Relaxed point defects in MgTe (F-43m)

Each is one defect in a periodic cell, named by the atoms that it adds and removes. Nearby atoms may have rearranged, and its site needn't be the most stable one. Unless it was free, the lattice is the bulk crystal's, which may come from another functional.

One interstitial Ag atom (AgMg27Te27, net moment 0.5 μB), relaxed in r2SCAN+rVV10 with the lattice free:
55
Lattice="-9.6798 0 9.6798 0 -9.6798 9.6798 19.3596 19.3596 -19.3596" pbc="T T T"
Te 14.522 14.52 -11.303
Mg 16.121 12.914 -9.679
Mg 12.917 16.118 -9.679
Te 14.522 11.29 -8.073
Te 11.292 14.52 -8.073
Mg 9.674 9.672 -6.475
Mg 12.917 12.914 -6.475
Te 14.535 8.054 -4.859
Te 11.296 11.293 -4.885
Te 8.056 14.532 -4.859
Te 8.069 8.066 -4.847
Mg 12.933 9.656 -3.257
Mg 9.658 12.931 -3.257
Mg 9.674 6.439 -3.241
Mg 6.441 9.672 -3.241
Te 8.069 4.84 -1.617
Te 11.296 8.029 -1.62
Te 4.842 8.067 -1.617
Te 8.031 11.293 -1.62
Mg 9.684 3.225 -0.008
Mg 3.253 3.251 0.017
Mg 6.456 6.453 -0.015
Mg 3.228 9.681 -0.008
Mg 9.658 9.656 0.017
Te 1.616 1.613 1.644
Te 8.069 1.617 1.606
Te 4.855 4.853 1.619
Te 1.619 8.067 1.606
Te 8.056 8.054 1.619
Mg 3.237 -0.008 3.234
Mg -0.005 3.235 3.234
Mg 6.456 3.219 3.22
Mg 3.221 6.453 3.22
Te 1.613 -1.613 4.833
Te -1.611 1.61 4.833
Te 4.842 1.617 4.833
Te 1.619 4.84 4.833
Mg 3.237 -3.212 6.439
Mg 0.004 0.002 6.448
Mg -3.209 3.235 6.439
Mg 3.228 3.225 6.448
Mg -3.224 -3.227 6.454
Te 1.616 -4.802 8.06
Te -1.611 -1.613 8.057
Te -4.8 1.613 8.06
Te 1.616 1.613 8.06
Mg -0.005 -3.212 9.681
Mg -3.209 -0.008 9.681
Te -1.611 -4.84 11.286
Te -4.837 -1.613 11.286
Mg -3.224 -9.672 12.9
Mg -9.67 -3.227 12.9
Mg -3.224 -3.227 12.9
Te -4.837 -4.84 14.513
Ag -8.064 -8.066 17.739
